Relaxed structures from a DFT study of an O vacancy near the interface of amorphous La2O3 on amorphous SiO2

They can include metastable forms and reference structures, such as a clean host or a free molecule. Learned potentials proposed many of the starting structures, and made any amorphous part.

A reaction's end (H2La36O123Si35, charge +2), relaxed in HSE06:
196
Lattice="11 0 0 0 11 0 0 0 26.0342" pbc="T T T"
La 4.94 10.479 0.106
O 4.688 5.826 0.254
O 5.779 8.177 0.325
La 1.349 0.93 0.354
O 0.935 8.209 0.354
O 2.704 3.428 0.732
O 7.439 10.866 0.654
O 9.993 0.498 0.828
La 8.729 3.065 0.767
O 0.116 3.375 0.887
La 10.272 6.509 0.898
O 3.006 10.537 1.061
La 2.75 7.057 1.378
O 5.889 3.261 1.56
O 8.659 5.002 2.193
O 9.556 8.256 2.527
La 7.332 9.051 2.512
O 5.356 10.657 2.468
O 0.855 6.131 2.588
La 6.232 5.366 2.706
O 1.326 1.183 2.855
O 8.517 2.079 2.855
La 2.348 3.949 3.116
O 3.911 5.69 3.175
La 10.138 0.266 3.255
La 6.346 1.639 3.324
O 2.588 8.341 3.297
La 3.013 10.612 3.396
O 6.322 7.541 3.93
La 0.241 7.712 4.165
La 9.371 4.161 4.295
O 6.785 3.986 4.427
O 8.157 10.211 4.419
O 3.481 2.574 4.618
O 0.613 10.092 4.823
O 0.88 4.081 4.948
O 10.165 1.885 4.956
La 4.054 7.46 5.002
La 1.339 1.868 5.582
O 9.348 6.204 5.552
O 6.209 1.316 5.665
O 3.451 10.109 5.725
La 7.658 8.337 6.034
La 5.237 3.521 6.133
O 1.67 7.521 6.141
La 8.506 0.98 6.31
O 3.996 5.561 6.427
O 5.502 8.164 6.838
La 1.685 5.288 6.964
La 1.512 9.711 6.96
La 5.09 10.743 7.237
O 8.801 3.032 7.54
O 7.488 10.338 7.539
O 1.696 2.838 7.631
O 10.628 0.27 7.683
La 8.847 5.595 7.891
O 6.457 4.834 7.963
O 8.71 7.864 8.081
O 5.133 2.077 8.18
La 4.952 6.488 8.509
O 2.968 10.852 8.547
O 10.991 5.101 8.605
La 10.646 2.589 8.964
O 2.841 5.742 9.046
La 7.1 2.893 9.239
La 9.316 9.868 9.16
La 3.156 2.223 9.368
O 8.945 1.315 10.023
O 4.549 8.573 9.987
O 8.5 4.558 10.179
La 1.167 5.664 10.543
H 4.087 7.889 10.521
O 0.241 8.984 10.48
O 1.176 3.381 10.665
La 2.496 9.832 10.815
O 2.563 0.999 11.186
O 6.001 6.475 11.307
O 8.391 9.748 11.363
O 6.482 2.217 11.49
O 4.11 3.599 11.454
H 2.943 7.292 11.518
La 6.334 8.713 11.768
La 8.536 1.103 12.21
La 7.999 5.286 12.179
Si 5.337 2.982 12.327
O 4.813 10.369 12.406
O 10.615 6.237 12.645
La 10.243 8.747 12.614
La 1.972 2.532 12.68
La 4.361 5.895 12.903
O 10.998 1.403 13.029
O 5.964 4.238 13.137
O 1.886 5.013 13.102
O 1.482 9.608 13.076
O 4.584 1.928 13.345
O 8.789 3.291 13.253
O 8.14 7.617 13.338
Si 4.707 0.326 13.679
Si 0.534 5.579 13.816
O 5.686 7.604 13.946
O 9.495 10.615 13.972
Si 10.58 0.708 14.443
O 3.298 0.101 14.452
Si 2.014 10.107 14.504
O 6.061 0.192 14.596
O 10.745 4.397 14.613
Si 7.148 7.7 14.636
Si 9.435 3.41 14.72
O 0.94 6.73 14.921
O 0.845 0.012 15.213
O 9.921 1.962 15.286
O 2.49 8.804 15.345
O 3.513 6.272 15.418
O 7.348 9.079 15.462
O 8.294 4.028 15.707
O 7.512 6.505 15.666
Si 2.213 7.28 15.747
Si 6.685 10.471 15.921
O 5.665 4.767 16.171
Si 7.273 5.087 16.383
Si 4.249 5.384 16.631
O 7.78 0.401 16.668
O 5.461 10.21 16.937
O 3.148 4.26 16.993
O 2.08 7.271 17.356
O 0.96 2.897 17.725
O 4.48 6.406 17.857
Si 8.274 1.125 18.027
O 7.605 5.124 17.974
O 9.88 1.326 18.092
O 7.552 2.561 18.227
Si 2.375 3.506 18.202
Si 3.321 7.415 18.407
O 3.889 8.899 18.523
Si 5.177 9.854 18.479
O 3.376 2.327 18.646
Si 10.745 2.531 18.741
O 9.753 3.803 18.933
Si 8.137 3.913 18.913
O 6.494 9.122 19.12
O 4.835 0.206 19.297
O 7.874 0.287 19.334
O 1.972 4.513 19.413
Si 3.764 1.285 19.81
O 2.838 6.941 19.844
Si 7.597 9.884 20.04
O 0.376 2.139 20.186
O 2.444 0.506 20.319
O 9.033 9.169 20.295
O 7.617 4.067 20.437
Si 2.517 5.53 20.541
O 4.402 2.18 21.01
Si 1.093 0.991 21.077
O 3.89 4.853 21.056
O 0.356 8.203 21.244
O 0.037 10.79 21.177
Si 10.266 9.392 21.347
O 6.834 10.156 21.437
Si 4.403 3.558 21.843
O 1.517 5.922 21.765
Si 7.446 3.847 22.017
Si 1.367 7.473 22.279
O 2.903 8.059 22.304
O 5.869 3.866 22.414
O 1.598 1.571 22.508
O 8.009 2.407 22.538
O 8.123 5.054 22.839
O 9.583 9.409 22.802
Si 6.322 10.088 22.929
O 3.464 3.399 23.161
O 4.783 9.656 23.176
Si 3.884 8.348 23.531
O 6.392 0.547 23.636
Si 2.421 2.255 23.716
O 0.85 7.767 23.782
O 7.196 9.028 23.775
Si 7.551 1.674 23.915
O 4.876 7.153 23.968
Si 8.777 8.731 23.99
O 9.022 7.156 24.115
Si 8.32 5.702 24.301
O 8.803 0.9 24.611
O 1.301 3.046 24.62
O 3.328 1.417 24.76
O 0.96 10.341 24.758
O 3.042 8.681 24.892
O 6.973 2.711 24.983
Si 1.339 8.83 24.963
O 6.896 5.978 25.066
O 9.227 4.898 25.317
Si 5.582 6.872 25.424
O 9.188 9.36 25.421
La 4.839 3.546 25.623
O 1.357 5.542 25.905
Si 8.851 10.883 25.914
Si 1.324 3.963 26.015

A reaction's end (H2La36O123Si35, charge +2), relaxed in HSE06:
196
Lattice="11 0 0 0 11 0 0 0 26.0342" pbc="T T T"
Si 1.387 3.921 -0.001
La 4.955 10.514 0.03
O 4.704 5.843 0.267
O 0.956 8.195 0.326
O 5.775 8.201 0.303
La 1.36 0.886 0.374
O 7.453 10.856 0.627
O 2.761 3.357 0.748
La 8.767 3.039 0.787
O 10.009 0.466 0.853
O 0.176 3.343 0.914
La 10.324 6.485 0.899
O 3.035 10.488 1.032
La 2.797 7.145 1.401
O 6.003 3.292 1.552
O 8.741 4.952 2.231
O 5.381 10.719 2.428
O 9.473 8.186 2.51
La 7.295 9.046 2.492
O 0.937 6.186 2.583
La 6.33 5.366 2.715
O 1.351 1.034 2.923
O 8.572 2.07 2.905
La 2.347 4.017 3.097
O 3.976 5.675 3.197
La 10.149 0.159 3.31
La 6.4 1.647 3.34
O 2.817 8.385 3.344
La 3.152 10.616 3.358
O 6.326 7.538 3.983
La 9.401 4.034 4.336
La 0.032 7.544 4.274
O 8.021 10.254 4.393
O 6.816 4.005 4.451
O 3.508 2.736 4.624
O 0.862 4.112 4.918
O 0.238 9.774 4.902
O 10.23 1.779 5.022
La 4.054 7.29 5.005
La 1.463 1.828 5.581
O 9.401 6.137 5.56
O 6.192 1.359 5.67
O 3.025 10.803 5.82
La 5.246 3.545 6.142
O 1.696 7.458 6.12
La 7.522 8.432 6.074
La 8.488 0.952 6.333
O 3.942 5.517 6.556
La 1.62 5.244 6.913
O 5.361 8.236 6.859
La 1.392 9.621 6.985
La 4.936 10.826 7.265
O 8.714 3.026 7.496
O 7.389 10.364 7.583
O 1.639 2.838 7.662
O 10.6 0.206 7.808
La 8.751 5.601 7.87
O 8.647 7.879 8.048
O 6.344 4.896 8.099
O 5.018 2.079 8.213
O 10.938 5.185 8.526
O 3.136 9.975 8.562
La 4.839 6.554 8.693
La 10.572 2.586 8.997
O 2.844 5.45 9.243
La 9.277 9.835 9.201
La 7.068 2.893 9.256
La 3.174 2.86 9.433
O 8.86 1.31 10.042
O 8.659 4.457 10.116
La 0.899 5.775 10.478
O 0.22 8.761 10.518
O 1.027 3.509 10.669
La 2.594 9.842 10.789
O 2.586 1.193 10.909
O 6.269 6.453 11.044
O 4.059 7.959 11.029
O 8.409 9.77 11.402
O 4.113 3.78 11.528
O 6.516 2.472 11.554
La 6.3 8.688 11.75
La 8.021 5.27 12.118
La 8.468 1.109 12.25
O 4.996 10.597 12.305
Si 5.351 3.182 12.416
La 1.942 2.547 12.599
La 4.285 6.108 12.56
H 1.963 7.194 12.63
La 10.213 8.755 12.646
O 10.552 6.221 12.651
H 2.062 7.93 12.744
O 10.974 1.458 13.013
O 1.838 5.034 13.038
O 1.472 9.767 13.028
O 5.924 4.484 13.172
O 8.752 3.282 13.278
O 8.119 7.602 13.322
O 4.609 2.069 13.376
Si 4.791 0.454 13.636
Si 0.506 5.57 13.806
O 5.662 7.629 13.847
O 9.53 10.641 13.997
O 3.378 0.116 14.364
Si 10.601 0.758 14.44
Si 2.048 10.187 14.464
O 6.114 0.311 14.596
O 10.742 4.388 14.612
Si 7.103 7.703 14.597
Si 9.418 3.425 14.731
O 0.914 6.734 14.904
O 0.915 0.121 15.191
O 2.467 8.826 15.245
O 9.918 1.983 15.303
O 3.503 6.297 15.342
O 7.296 9.111 15.383
O 8.294 4.074 15.712
O 7.428 6.545 15.677
Si 2.213 7.301 15.689
Si 6.696 10.511 15.899
O 5.652 4.737 16.168
Si 7.241 5.108 16.379
Si 4.231 5.395 16.547
O 7.812 0.383 16.684
O 3.118 4.284 16.931
O 5.46 10.253 16.902
O 2.091 7.328 17.301
O 0.973 2.891 17.721
O 4.474 6.418 17.777
Si 8.292 1.136 18.033
O 7.592 5.141 17.971
O 9.898 1.333 18.107
O 7.57 2.575 18.21
Si 2.392 3.52 18.16
Si 3.336 7.43 18.352
Si 5.192 9.877 18.444
O 3.915 8.909 18.489
O 3.413 2.355 18.603
Si 10.758 2.549 18.743
O 9.766 3.826 18.907
Si 8.147 3.931 18.897
O 6.521 9.153 19.07
O 4.842 0.221 19.275
O 7.882 0.321 19.353
O 2.002 4.522 19.38
Si 3.775 1.309 19.775
O 2.869 6.944 19.794
Si 7.614 9.897 20.017
O 0.377 2.174 20.2
O 2.443 0.542 20.273
O 9.056 9.188 20.269
O 7.652 4.071 20.434
Si 2.54 5.541 20.505
O 4.406 2.193 20.987
Si 1.108 1.014 21.066
O 3.893 4.86 21.066
O 0.391 8.231 21.208
O 0.05 10.812 21.172
Si 10.288 9.407 21.323
O 6.841 10.126 21.416
O 1.529 5.94 21.719
Si 4.417 3.559 21.838
Si 7.468 3.844 22.011
Si 1.392 7.486 22.241
O 2.934 8.059 22.277
O 5.889 3.865 22.395
O 1.638 1.561 22.502
O 8.031 2.404 22.535
O 9.606 9.387 22.781
O 8.137 5.043 22.855
Si 6.357 10.064 22.916
O 3.505 3.374 23.175
O 4.816 9.646 23.184
Si 3.907 8.335 23.513
O 6.446 0.519 23.629
Si 2.465 2.22 23.722
O 0.872 7.768 23.747
O 7.227 8.992 23.751
Si 7.586 1.666 23.914
O 4.891 7.136 23.959
Si 8.81 8.711 23.976
O 9.058 7.137 24.127
Si 8.338 5.691 24.315
O 8.846 0.913 24.621
O 1.348 3.004 24.64
O 0.976 10.336 24.749
O 3.371 1.366 24.755
O 3.057 8.676 24.865
Si 1.358 8.822 24.935
O 6.989 2.693 24.981
O 6.914 5.984 25.08
O 9.236 4.882 25.34
Si 5.593 6.879 25.422
O 9.217 9.359 25.398
La 4.888 3.569 25.64
O 1.431 5.5 25.937
Si 8.877 10.872 25.91
